Relaxed structures from a DFT study of an adlayer of cod on Ir(111)

They can include metastable forms and reference structures, such as a clean host or a free molecule. Learned potentials proposed many of the starting structures, and made any amorphous part.

A slab (C56H84Ir150), relaxed in rev-vdW-DF2 with the first 100 atoms held:
290
Lattice="13.643 0 0 -6.8215 11.8152 0 0 0 32.5" pbc="T T F"
Ir 1.364 0.788 6
Ir 4.093 0.788 6
Ir 6.821 0.788 6
Ir 9.55 0.788 6
Ir 12.279 0.788 6
Ir 0 3.151 6
Ir 2.729 3.151 6
Ir 5.457 3.151 6
Ir 8.186 3.151 6
Ir 10.914 3.151 6
Ir -1.364 5.514 6
Ir 1.364 5.514 6
Ir 4.093 5.514 6
Ir 6.822 5.514 6
Ir 9.55 5.514 6
Ir -2.729 7.877 6
Ir 0 7.877 6
Ir 2.729 7.877 6
Ir 5.457 7.877 6
Ir 8.186 7.877 6
Ir -4.093 10.24 6
Ir -1.364 10.24 6
Ir 1.364 10.24 6
Ir 4.093 10.24 6
Ir 6.822 10.24 6
Ir 0 0 8.228
Ir 2.729 0 8.228
Ir 5.457 0 8.228
Ir 8.186 0 8.228
Ir 10.914 0 8.228
Ir -1.364 2.363 8.228
Ir 1.364 2.363 8.228
Ir 4.093 2.363 8.228
Ir 6.822 2.363 8.228
Ir 9.55 2.363 8.228
Ir -2.729 4.726 8.228
Ir 0 4.726 8.228
Ir 2.729 4.726 8.228
Ir 5.457 4.726 8.228
Ir 8.186 4.726 8.228
Ir -4.093 7.089 8.228
Ir -1.364 7.089 8.228
Ir 1.364 7.089 8.228
Ir 4.093 7.089 8.228
Ir 6.821 7.089 8.228
Ir -5.457 9.452 8.228
Ir -2.729 9.452 8.228
Ir 0 9.452 8.228
Ir 2.729 9.452 8.228
Ir 5.457 9.452 8.228
Ir 0 1.575 10.456
Ir 2.729 1.575 10.456
Ir 5.457 1.575 10.456
Ir 8.186 1.575 10.456
Ir 10.914 1.575 10.456
Ir -1.364 3.938 10.456
Ir 1.364 3.938 10.456
Ir 4.093 3.938 10.456
Ir 6.822 3.938 10.456
Ir 9.55 3.938 10.456
Ir -2.729 6.301 10.456
Ir 0 6.301 10.456
Ir 2.729 6.301 10.456
Ir 5.457 6.301 10.456
Ir 8.186 6.301 10.456
Ir -4.093 8.665 10.456
Ir -1.364 8.665 10.456
Ir 1.364 8.665 10.456
Ir 4.093 8.665 10.456
Ir 6.821 8.665 10.456
Ir -5.457 11.027 10.456
Ir -2.729 11.027 10.456
Ir 0 11.027 10.456
Ir 2.729 11.027 10.456
Ir 5.457 11.027 10.456
Ir 1.364 0.788 12.684
Ir 4.093 0.788 12.684
Ir 6.821 0.788 12.684
Ir 9.55 0.788 12.684
Ir 12.279 0.788 12.684
Ir 0 3.151 12.684
Ir 2.729 3.151 12.684
Ir 5.457 3.151 12.684
Ir 8.186 3.151 12.684
Ir 10.914 3.151 12.684
Ir -1.364 5.514 12.684
Ir 1.364 5.514 12.684
Ir 4.093 5.514 12.684
Ir 6.822 5.514 12.684
Ir 9.55 5.514 12.684
Ir -2.729 7.877 12.684
Ir 0 7.877 12.684
Ir 2.729 7.877 12.684
Ir 5.457 7.877 12.684
Ir 8.186 7.877 12.684
Ir -4.093 10.24 12.684
Ir -1.364 10.24 12.684
Ir 1.364 10.24 12.684
Ir 4.093 10.24 12.684
Ir 6.822 10.24 12.684
Ir 4.098 2.349 14.888
Ir -1.345 2.358 14.906
Ir 1.351 2.365 14.903
Ir 6.82 2.363 14.899
Ir 9.551 2.37 14.898
Ir 2.711 4.735 14.882
Ir 5.471 4.732 14.92
Ir 8.185 4.707 14.913
Ir 10.902 4.733 14.907
Ir -0.006 4.75 14.905
Ir -4.085 7.08 14.903
Ir -1.368 7.077 14.919
Ir 1.355 7.104 14.902
Ir 4.086 7.109 14.902
Ir 6.824 7.101 14.886
Ir 0.01 9.449 14.893
Ir -5.462 9.482 14.913
Ir -2.737 9.47 14.9
Ir 2.755 9.46 14.928
Ir 5.46 9.474 14.944
Ir -4.107 11.811 14.919
Ir -1.373 11.811 14.91
Ir 1.379 11.805 14.908
Ir 4.111 11.804 14.921
Ir -0.001 0.008 14.984
Ir 2.724 1.593 17.043
Ir 8.193 1.562 17.044
Ir 10.921 1.627 17.047
Ir 4.045 3.936 17.017
Ir -1.389 3.96 17.034
Ir 2.697 6.29 17.047
Ir 8.17 6.287 17.029
Ir -4.098 8.643 17.045
Ir -1.416 8.689 17.033
Ir -0.017 11.032 17.048
Ir 5.454 1.582 17.131
Ir 1.357 3.976 17.111
Ir 5.429 6.253 17.061
Ir 6.855 8.624 17.102
Ir 1.366 8.685 17.126
Ir 2.764 11.028 17.146
Ir -0.011 1.657 17.242
Ir 6.767 3.904 17.215
Ir 9.511 3.934 17.232
Ir -2.761 6.262 17.227
Ir -0.014 6.395 17.244
Ir 4.135 8.579 17.241
Ir -2.761 11.012 17.227
Ir -5.44 11.049 17.257
Ir 5.45 11.026 17.252
H 5.375 6.512 18.857
C 5.088 7.664 19.024
C 6.444 8.289 19.132
C 5.506 2.098 19.189
C 1.014 3.773 19.165
C -0.041 7.417 19.216
H -1.032 7.915 19.203
C 1.01 8.473 19.195
C 3.286 11.144 19.205
H 8.465 0.715 19.329
C 0.408 2.423 19.26
C 6.316 3.359 19.257
C 9.503 4.651 19.274
H 8.558 5.214 19.347
C -2.97 5.586 19.285
C -3.363 11.054 19.298
C 4.761 11.265 19.324
H 11.847 0.505 19.375
H 4.443 2.296 19.393
H 0.255 4.527 19.356
H 6.429 9.343 19.367
H -0.315 10.084 19.362
C -4.846 10.869 19.368
H 1.212 1.734 19.486
H -2.069 4.98 19.487
H -5.1 9.813 19.532
H 5.817 0.041 19.619
H 3.686 0.279 19.575
H 10.055 1.388 19.568
H 7.316 3.109 19.62
H 2.786 4.882 19.61
H 4.828 4.852 19.649
H 1.929 8.062 19.611
H -2.468 9.149 19.612
H 2.974 10.183 19.634
H -1.622 2.814 19.739
H 1.311 10.54 19.709
C 9.43 0.529 19.839
H -3.622 7.558 19.755
H 8.422 7.991 19.792
H 8.87 2.743 19.939
H 2.93 3.151 19.862
H 7.463 6.532 19.853
H 3.468 6.594 19.896
C 0.595 9.751 19.886
C 2.255 4.007 20.017
C 6.009 0.999 20.104
C 7.429 7.612 20.05
H 3.39 8.319 20.123
H 0.404 0.264 20.186
H 7.093 1.085 20.167
C -0.75 2.366 20.243
C 5.69 4.398 20.163
H -0.598 5.623 20.241
C -3.051 6.762 20.247
C 4.077 7.466 20.189
C -2.596 10.084 20.174
C 9.492 3.549 20.328
H 1.114 6.07 20.296
H -1.605 10.481 20.339
H 10.499 3.134 20.436
H 6.395 5.207 20.387
C 0.096 6.458 20.382
H -2.059 7.178 20.394
H 5.007 9.462 20.375
H 12.614 1.335 20.474
C 5.263 10.503 20.533
C -5.43 11.74 20.489
H 2.022 0.817 20.599
H 6.345 10.558 20.594
H 4.333 3.119 21.221
C 9.18 0.505 21.368
H 8.908 6.212 21.423
H -4.158 9.239 21.358
C 0.291 9.688 21.405
C 5.433 0.965 21.536
H 4.351 1.181 21.498
C 5.123 3.832 21.48
H -0.495 4.137 21.478
C 2.04 4.241 21.537
H -0.701 9.247 21.535
C -3.17 9.676 21.546
H 8.274 1.089 21.578
C -0.591 3.054 21.621
C -3.706 6.522 21.617
C 7.165 7.907 21.558
H 6.458 8.74 21.611
C 8.947 3.867 21.745
H 8.119 4.588 21.657
H 1.195 4.912 21.675
C 4.304 7.415 21.746
H 2.121 11.287 21.652
H 0.219 10.722 21.765
H 2.903 4.79 21.925
C -0.117 6.887 21.867
H -2.528 8.857 21.897
H 7.798 10.117 21.892
C -5.587 11.179 21.931
H -1.326 11.751 21.895
H 4.631 4.676 21.961
H -1.045 7.47 21.96
H 8.092 8.265 22.016
H 3.704 10.267 21.987
C 4.698 10.741 21.961
H -1.543 2.909 22.146
H 8.476 2.959 22.128
H 3.308 7.125 22.097
H -3.769 7.489 22.122
H 4.414 8.453 22.08
C 10.278 1.007 22.245
C 1.221 8.923 22.287
C 1.774 3.04 22.381
H -0.308 5.96 22.429
C 6.629 6.833 22.441
H -6.458 11.678 22.367
C 11.371 0.293 22.511
C 6.104 1.851 22.543
C 0.539 2.533 22.452
C 5.997 3.182 22.491
C 5.314 6.629 22.529
C 1.005 7.625 22.52
C -3.135 5.569 22.607
H 5.34 10.149 22.636
H 10.161 1.984 22.701
C 9.974 4.353 22.722
C -3.292 10.659 22.664
H 2.043 9.44 22.79
C -4.418 11.352 22.849
H 2.593 2.608 22.967
H 0.341 1.69 23.117
H 7.321 6.285 23.089
H 12.135 0.688 23.184
H 6.502 3.811 23.232
H 1.639 7.069 23.217
H 6.702 1.377 23.33
H -2.375 5.915 23.312
H 4.928 5.948 23.292
H -2.454 10.769 23.358
H 10.301 3.692 23.529
H 2.315 0.236 23.686

A slab (C64H96Ir150), relaxed in rev-vdW-DF2 with the first 100 atoms held:
310
Lattice="13.643 0 0 -6.8215 11.8152 0 0 0 32.5" pbc="T T F"
Ir 1.364 0.788 6
Ir 4.093 0.788 6
Ir 6.821 0.788 6
Ir 9.55 0.788 6
Ir 12.279 0.788 6
Ir 0 3.151 6
Ir 2.729 3.151 6
Ir 5.457 3.151 6
Ir 8.186 3.151 6
Ir 10.914 3.151 6
Ir -1.364 5.514 6
Ir 1.364 5.514 6
Ir 4.093 5.514 6
Ir 6.822 5.514 6
Ir 9.55 5.514 6
Ir -2.729 7.877 6
Ir 0 7.877 6
Ir 2.729 7.877 6
Ir 5.457 7.877 6
Ir 8.186 7.877 6
Ir -4.093 10.24 6
Ir -1.364 10.24 6
Ir 1.364 10.24 6
Ir 4.093 10.24 6
Ir 6.822 10.24 6
Ir 0 0 8.228
Ir 2.729 0 8.228
Ir 5.457 0 8.228
Ir 8.186 0 8.228
Ir 10.914 0 8.228
Ir -1.364 2.363 8.228
Ir 1.364 2.363 8.228
Ir 4.093 2.363 8.228
Ir 6.822 2.363 8.228
Ir 9.55 2.363 8.228
Ir -2.729 4.726 8.228
Ir 0 4.726 8.228
Ir 2.729 4.726 8.228
Ir 5.457 4.726 8.228
Ir 8.186 4.726 8.228
Ir -4.093 7.089 8.228
Ir -1.364 7.089 8.228
Ir 1.364 7.089 8.228
Ir 4.093 7.089 8.228
Ir 6.821 7.089 8.228
Ir -5.457 9.452 8.228
Ir -2.729 9.452 8.228
Ir 0 9.452 8.228
Ir 2.729 9.452 8.228
Ir 5.457 9.452 8.228
Ir 0 1.575 10.456
Ir 2.729 1.575 10.456
Ir 5.457 1.575 10.456
Ir 8.186 1.575 10.456
Ir 10.914 1.575 10.456
Ir -1.364 3.938 10.456
Ir 1.364 3.938 10.456
Ir 4.093 3.938 10.456
Ir 6.822 3.938 10.456
Ir 9.55 3.938 10.456
Ir -2.729 6.301 10.456
Ir 0 6.301 10.456
Ir 2.729 6.301 10.456
Ir 5.457 6.301 10.456
Ir 8.186 6.301 10.456
Ir -4.093 8.665 10.456
Ir -1.364 8.665 10.456
Ir 1.364 8.665 10.456
Ir 4.093 8.665 10.456
Ir 6.821 8.665 10.456
Ir -5.457 11.027 10.456
Ir -2.729 11.027 10.456
Ir 0 11.027 10.456
Ir 2.729 11.027 10.456
Ir 5.457 11.027 10.456
Ir 1.364 0.788 12.684
Ir 4.093 0.788 12.684
Ir 6.821 0.788 12.684
Ir 9.55 0.788 12.684
Ir 12.279 0.788 12.684
Ir 0 3.151 12.684
Ir 2.729 3.151 12.684
Ir 5.457 3.151 12.684
Ir 8.186 3.151 12.684
Ir 10.914 3.151 12.684
Ir -1.364 5.514 12.684
Ir 1.364 5.514 12.684
Ir 4.093 5.514 12.684
Ir 6.822 5.514 12.684
Ir 9.55 5.514 12.684
Ir -2.729 7.877 12.684
Ir 0 7.877 12.684
Ir 2.729 7.877 12.684
Ir 5.457 7.877 12.684
Ir 8.186 7.877 12.684
Ir -4.093 10.24 12.684
Ir -1.364 10.24 12.684
Ir 1.364 10.24 12.684
Ir 4.093 10.24 12.684
Ir 6.822 10.24 12.684
Ir 5.465 0.009 14.863
Ir 8.196 0.012 14.885
Ir 10.913 0.032 14.915
Ir 13.64 0.001 14.886
Ir -1.36 2.362 14.924
Ir 1.354 2.381 14.915
Ir 4.093 2.371 14.887
Ir 6.834 2.361 14.911
Ir 9.545 2.37 14.946
Ir -2.733 4.744 14.934
Ir 0.006 4.739 14.934
Ir 2.717 4.714 14.9
Ir 5.463 4.716 14.887
Ir 8.199 4.739 14.922
Ir 1.337 7.097 14.928
Ir 4.091 7.105 14.885
Ir 6.834 7.09 14.911
Ir -2.729 9.414 14.887
Ir 0.01 9.435 14.916
Ir 5.467 9.445 14.935
Ir 8.183 9.412 14.916
Ir 2.719 9.455 14.905
Ir -4.083 11.808 14.886
Ir -1.365 7.08 14.961
Ir 9.546 7.055 14.95
Ir 2.723 1.543 17.029
Ir 2.713 6.285 17.003
Ir 5.447 6.258 17.013
Ir -5.442 11.017 17.018
Ir -2.751 11.039 17.001
Ir 0.018 11.013 17.009
Ir 5.464 1.555 17.143
Ir -1.318 3.926 17.053
Ir 4.082 3.892 17.121
Ir 6.817 3.957 17.061
Ir 9.558 3.958 17.127
Ir -4.111 8.632 17.133
Ir 4.045 8.643 17.086
Ir -1.371 8.71 17.136
Ir 2.726 11.067 17.053
Ir 5.425 11.065 17.055
Ir 0.034 1.518 17.193
Ir 8.134 1.549 17.243
Ir 10.923 1.65 17.245
Ir 6.853 8.695 17.201
Ir 1.385 3.933 17.272
Ir -2.716 6.3 17.279
Ir -0.027 6.27 17.289
Ir 1.384 8.724 17.278
Ir 8.082 6.307 17.419
H -2.396 10.657 18.791
H -0.641 11.509 18.849
H 3.192 6.268 18.944
C -2.171 9.507 18.943
C 6.031 0.803 19.053
C 3.529 3.534 19.149
H 5.749 7.843 19.069
C 3.587 8.327 19.118
C -3.54 8.966 19.137
H -4.486 10.82 19.079
C 5.699 11.415 19.085
C -0.26 0.819 19.208
H 3.412 2.44 19.239
C 10.012 3.688 19.165
H 6.351 10.553 19.198
C 7.389 1.321 19.301
H 9.645 1.701 19.317
C 2.165 4.101 19.314
H 10.814 4.402 19.307
H 4.853 6.584 19.296
C 6.752 8.149 19.33
H -0.774 1.747 19.443
C 10.525 2.328 19.375
H 7.909 3.786 19.375
H -0.809 4.726 19.363
C -0.715 5.832 19.354
C -2.035 6.492 19.414
H -1.821 7.549 19.437
H 1.633 7.571 19.407
C 2.125 8.538 19.353
H 3.823 10.543 19.396
H 2.205 5.173 19.452
C 7.572 6.916 19.495
H 5.598 3.593 19.585
C 3.85 6.943 19.56
H 1.316 11.236 19.621
H 10.714 0.366 19.718
H 7.298 2.32 19.72
H -3.551 8.029 19.685
H -0.316 8.93 19.684
H 4.22 9.014 19.68
H 4.04 0.682 19.797
H 4.812 5.072 19.849
H 8.57 7.198 19.839
C -4.402 9.976 19.804
H 1.791 0.886 19.949
H -5.401 9.587 19.91
C 4.448 11.283 19.902
C 4.677 4.021 20.02
C 8.792 4.006 19.997
H 4.944 2.108 20.118
H 1.153 2.469 20.104
H 8.732 5.074 20.114
C -1.137 9.539 20.076
H -0.723 10.547 20.11
C 8.162 0.361 20.183
C 0.805 0.475 20.219
H 9.213 0.608 20.221
C 5.014 1.04 20.154
H 6.742 5.042 20.19
H 1.178 6.065 20.199
H -5.911 11.22 20.184
H 9.717 6.233 20.276
C 1.357 3.48 20.426
H 0.379 3.954 20.462
C 0.164 6.309 20.5
H 0.117 7.398 20.521
C 6.846 6.049 20.582
C -2.907 6.106 20.628
C 1.86 9.339 20.62
H 0.877 9.769 20.57
H 6.238 9.876 20.607
H 2.534 10.18 20.614
H 12 1.399 20.738
H 5.833 6.429 20.684
C 6.524 8.837 20.707
H -2.811 10.937 20.653
C 11.163 2.081 20.789
H -2.804 5.047 20.81
C 3.448 6.644 20.991
H 2.368 6.755 21.038
C -3.773 10.632 21.036
H 3.62 5.594 21.149
H 5.617 8.363 21.109
H 8.758 2.225 21.163
H -1.549 4.006 21.242
H -4.296 11.563 21.236
C 8.586 3.282 21.337
H 10.42 1.5 21.357
C 4.415 10.926 21.41
H 7.515 3.335 21.547
C 4.721 3.668 21.542
H -1.434 7.972 21.465
H 8.495 8.269 21.455
C -1.312 9.05 21.525
H 4.238 9.846 21.481
H 4.315 2.663 21.621
C 7.8 0.051 21.676
C 5.108 0.676 21.678
C 0.511 0.827 21.69
H 0.053 1.817 21.711
H 0.229 11.069 21.693
H 2.546 2.405 21.84
C 11.632 3.162 21.767
H 5.78 3.581 21.793
C 7.597 8.789 21.813
H -1.518 11.427 21.808
H 3.481 11.358 21.8
C 1.922 3.312 21.9
H 4.079 0.802 22.049
H -0.055 4.7 21.965
H 8.401 5.621 22.036
C 0.111 5.778 21.964
C 7.335 5.858 22.048
C -3.015 6.716 22.043
H -3.382 7.748 22.004
H -0.317 9.152 21.969
H 7.88 9.818 22.031
C 1.917 8.753 22.077
H 1.877 11.419 22.111
H 1.481 0.955 22.181
C 3.978 7.4 22.153
H 1.233 7.9 22.174
H 1.152 5.871 22.302
H -1.191 2.722 22.357
H 6.868 4.922 22.375
C -3.465 10.043 22.37
H 1.048 3.039 22.499
H 9.777 6.177 22.476
C 5.382 11.172 22.514
C 7.316 1.073 22.643
C 6.019 1.367 22.644
C 9.315 3.659 22.595
C 4.016 4.392 22.639
H 4.915 7.11 22.621
C -2.27 9.501 22.581
C 6.555 11.788 22.634
C 3.232 8.371 22.683
H 1.476 9.536 22.713
C 10.634 3.607 22.785
C 2.696 4.246 22.779
C -0.715 6.302 23.097
C -2.006 6.624 23.133
C 7.186 8.145 23.09
C 7.08 6.82 23.172
H -4.133 10.233 23.216
H 4.587 5.01 23.335
H 8.009 1.502 23.37
H 5.588 2.032 23.397
H 8.695 3.959 23.446
H 5.021 10.686 23.431
H 2.179 4.721 23.617
H 3.56 8.891 23.589
H -1.976 9.208 23.594
H -6.644 11.748 23.637
H 11.039 3.896 23.759
H 6.979 8.775 23.961
H -0.177 6.311 24.054
H 6.807 6.36 24.13
H -2.425 6.894 24.111

A slab (C64H96Ir150), relaxed in rev-vdW-DF2 with the first 100 atoms held:
310
Lattice="13.643 0 0 -6.8215 11.8152 0 0 0 32.5" pbc="T T F"
Ir 1.364 0.788 6
Ir 4.093 0.788 6
Ir 6.821 0.788 6
Ir 9.55 0.788 6
Ir 12.279 0.788 6
Ir 0 3.151 6
Ir 2.729 3.151 6
Ir 5.457 3.151 6
Ir 8.186 3.151 6
Ir 10.914 3.151 6
Ir -1.364 5.514 6
Ir 1.364 5.514 6
Ir 4.093 5.514 6
Ir 6.822 5.514 6
Ir 9.55 5.514 6
Ir -2.729 7.877 6
Ir 0 7.877 6
Ir 2.729 7.877 6
Ir 5.457 7.877 6
Ir 8.186 7.877 6
Ir -4.093 10.24 6
Ir -1.364 10.24 6
Ir 1.364 10.24 6
Ir 4.093 10.24 6
Ir 6.822 10.24 6
Ir 0 0 8.228
Ir 2.729 0 8.228
Ir 5.457 0 8.228
Ir 8.186 0 8.228
Ir 10.914 0 8.228
Ir -1.364 2.363 8.228
Ir 1.364 2.363 8.228
Ir 4.093 2.363 8.228
Ir 6.822 2.363 8.228
Ir 9.55 2.363 8.228
Ir -2.729 4.726 8.228
Ir 0 4.726 8.228
Ir 2.729 4.726 8.228
Ir 5.457 4.726 8.228
Ir 8.186 4.726 8.228
Ir -4.093 7.089 8.228
Ir -1.364 7.089 8.228
Ir 1.364 7.089 8.228
Ir 4.093 7.089 8.228
Ir 6.821 7.089 8.228
Ir -5.457 9.452 8.228
Ir -2.729 9.452 8.228
Ir 0 9.452 8.228
Ir 2.729 9.452 8.228
Ir 5.457 9.452 8.228
Ir 0 1.575 10.456
Ir 2.729 1.575 10.456
Ir 5.457 1.575 10.456
Ir 8.186 1.575 10.456
Ir 10.914 1.575 10.456
Ir -1.364 3.938 10.456
Ir 1.364 3.938 10.456
Ir 4.093 3.938 10.456
Ir 6.822 3.938 10.456
Ir 9.55 3.938 10.456
Ir -2.729 6.301 10.456
Ir 0 6.301 10.456
Ir 2.729 6.301 10.456
Ir 5.457 6.301 10.456
Ir 8.186 6.301 10.456
Ir -4.093 8.665 10.456
Ir -1.364 8.665 10.456
Ir 1.364 8.665 10.456
Ir 4.093 8.665 10.456
Ir 6.821 8.665 10.456
Ir -5.457 11.027 10.456
Ir -2.729 11.027 10.456
Ir 0 11.027 10.456
Ir 2.729 11.027 10.456
Ir 5.457 11.027 10.456
Ir 1.364 0.788 12.684
Ir 4.093 0.788 12.684
Ir 6.821 0.788 12.684
Ir 9.55 0.788 12.684
Ir 12.279 0.788 12.684
Ir 0 3.151 12.684
Ir 2.729 3.151 12.684
Ir 5.457 3.151 12.684
Ir 8.186 3.151 12.684
Ir 10.914 3.151 12.684
Ir -1.364 5.514 12.684
Ir 1.364 5.514 12.684
Ir 4.093 5.514 12.684
Ir 6.822 5.514 12.684
Ir 9.55 5.514 12.684
Ir -2.729 7.877 12.684
Ir 0 7.877 12.684
Ir 2.729 7.877 12.684
Ir 5.457 7.877 12.684
Ir 8.186 7.877 12.684
Ir -4.093 10.24 12.684
Ir -1.364 10.24 12.684
Ir 1.364 10.24 12.684
Ir 4.093 10.24 12.684
Ir 6.822 10.24 12.684
Ir 5.451 0.011 14.871
Ir 8.196 0.009 14.884
Ir 10.917 0.011 14.915
Ir 1.36 2.393 14.902
Ir 4.085 2.377 14.883
Ir 6.827 2.363 14.888
Ir 9.545 2.374 14.936
Ir 12.273 2.368 14.918
Ir 2.724 4.724 14.901
Ir 5.454 4.72 14.888
Ir 8.208 4.726 14.924
Ir 10.9 4.732 14.948
Ir 0.005 4.755 14.923
Ir -4.075 7.063 14.933
Ir 1.347 7.11 14.935
Ir 4.09 7.107 14.89
Ir 6.835 7.091 14.915
Ir -2.733 9.427 14.877
Ir 0.028 9.442 14.898
Ir 5.474 9.439 14.945
Ir 8.178 9.441 14.944
Ir 2.743 9.451 14.919
Ir -4.101 11.802 14.908
Ir 6.813 11.792 14.878
Ir -1.369 7.08 14.959
Ir -0.005 1.572 17.042
Ir 2.722 1.579 17.018
Ir 6.809 3.931 17.039
Ir -1.308 3.959 17.043
Ir 2.728 6.304 17.03
Ir 5.422 6.254 17.019
Ir -2.79 11.041 17.026
Ir 0.032 11.001 16.99
Ir 5.427 1.567 17.104
Ir 8.184 6.29 17.14
Ir -4.056 8.633 17.113
Ir -1.339 8.746 17.077
Ir 5.411 11.012 17.121
Ir 2.738 11.069 17.056
Ir 8.111 1.546 17.195
Ir 10.921 1.63 17.165
Ir 4.104 3.91 17.192
Ir 1.397 3.987 17.236
Ir 4.122 8.604 17.168
Ir 6.885 8.646 17.211
Ir -5.493 11.062 17.192
Ir 9.47 3.881 17.303
Ir -2.733 6.202 17.345
Ir -0.035 6.343 17.281
Ir 1.46 8.731 17.325
H 0.034 1.105 18.744
H -2.535 10.739 18.824
H -0.738 11.578 18.776
C -2.077 9.644 18.878
C 5.917 0.855 19.013
H 5.997 7.506 19.032
C -6.408 11.792 18.973
C -3.243 8.791 19.072
C 7.287 1.377 19.177
C 10.84 2.275 19.196
C 3.504 3.576 19.223
C 7.842 6.622 19.205
H -0.973 7.746 19.241
C 5.972 11.03 19.188
H 3.322 2.487 19.259
H -1.022 3.44 19.281
C 2.176 4.229 19.258
H 3.801 6.33 19.334
H -2.9 7.79 19.281
C 7.001 7.85 19.294
C 3.821 8.419 19.276
H 6.21 9.975 19.264
C 9.86 3.377 19.437
H 7.52 4.532 19.37
H 2.328 5.308 19.388
C -0.731 6.697 19.356
H 1.908 7.623 19.449
C 2.354 8.609 19.391
H 6.089 5.498 19.461
H -0.133 9.333 19.541
H -4.987 9.825 19.532
H 1.077 11.254 19.47
H 10.447 1.359 19.628
H 7.235 2.392 19.562
H 10.338 4.336 19.569
H -1.765 4.896 19.593
C -1.995 5.958 19.572
H 8.846 6.734 19.61
H 4.375 9.274 19.66
H 3.969 0.503 19.766
H 9.176 0.515 19.765
H -0.78 1.819 19.784
C 7.114 5.452 19.827
H 3.981 11.344 19.804
H 1.823 1.282 19.861
C -1.502 2.62 19.853
H 0.843 2.744 19.858
H 5.504 3.597 19.929
C 8.111 0.393 19.963
H 1.191 6.105 20.029
C 4.125 7.129 20.027
C -1.043 9.734 20.003
C 1.347 0.327 20.12
C 4.893 0.972 20.133
C -4.246 9.232 20.076
H -4.65 11.453 20.082
H 4.669 2.021 20.159
H 4.647 5.064 20.235
H 5.179 6.948 20.206
H -0.804 10.769 20.21
C 1.209 3.683 20.273
C 4.539 3.991 20.274
H 0.342 4.338 20.291
C 4.972 11.436 20.272
C 0.329 6.617 20.447
H -4.749 8.333 20.363
H 11.902 0.666 20.522
H 7.991 3.377 20.531
H 1.055 9.911 20.453
H 2.716 10.35 20.537
H 0.651 7.637 20.603
C 2.039 9.501 20.595
H 8.937 1.959 20.687
C 9.002 3.027 20.663
H 9.86 5.658 20.687
C 6.877 8.525 20.694
H 7.123 9.584 20.658
C -2.889 6.274 20.839
H -3.256 7.299 20.817
H 5.817 8.503 20.964
H -3.344 10.917 20.991
H -1.536 7.978 21.098
C -1.633 3.059 21.308
H -2.269 3.939 21.286
H 2.365 6.898 21.251
C -1.187 8.98 21.332
C -3.906 10.041 21.331
C 7.206 5.215 21.359
C 3.443 6.834 21.372
C 7.919 0.2 21.509
H 0.05 1.277 21.532
H 2.368 2.455 21.526
H 6.969 4.158 21.499
H 4.507 9.689 21.486
C 0.814 0.497 21.571
C 5.038 0.557 21.629
H -0.656 3.398 21.641
H 8.276 5.302 21.58
H 3.642 5.783 21.551
H 8.489 7.329 21.644
H -4.878 10.413 21.649
C 4.85 10.719 21.618
H 0.496 11.106 21.624
C 1.662 3.275 21.709
H -0.164 8.842 21.66
H -1.55 11.311 21.741
H 4.088 2.524 21.788
C 4.435 3.557 21.772
H -0.498 5.101 21.759
C 0.135 5.984 21.844
C 7.643 7.965 21.937
H 2.093 11.778 21.908
H 4.018 0.641 22.041
H 1.667 0.935 22.098
H 5.464 3.519 22.13
H 1.134 5.625 22.1
C 1.964 9.067 22.107
H 3.996 11.206 22.131
H 0.789 2.816 22.174
C 9.344 3.338 22.151
H 1.274 8.223 22.196
H 9.737 4.338 22.299
C 11.485 2.148 22.368
C -2.633 6.053 22.404
C 7.282 1.146 22.471
C 6.512 5.909 22.487
H 8.06 8.81 22.488
C -6.49 11.265 22.54
C 5.961 1.273 22.558
H -2.405 5.001 22.608
C 3.8 7.565 22.618
C -1.918 9.384 22.573
C -3.222 9.63 22.583
H 1.459 9.896 22.618
C 5.96 10.673 22.599
H 8.383 3.353 22.677
H 12.145 1.421 22.849
C 10.242 2.337 22.812
C 2.276 4.1 22.784
C 3.601 4.23 22.814
H 10.004 6.229 22.823
C 6.798 7.159 22.839
C 3.126 8.663 22.944
C -0.353 6.741 23.032
H 5.877 5.295 23.124
H 7.901 1.58 23.251
C -1.66 6.776 23.284
H 4.549 7.16 23.283
H 5.527 1.821 23.397
H -5.816 11.087 23.386
H -1.353 9.337 23.506
H -3.75 9.798 23.529
H 5.756 10.032 23.465
H 1.655 4.472 23.603
H 4.083 4.753 23.644
H 9.868 1.758 23.663
H 0.368 7.191 23.722
H 6.411 7.609 23.756
H 3.329 9.214 23.868
H -2.059 7.234 24.19
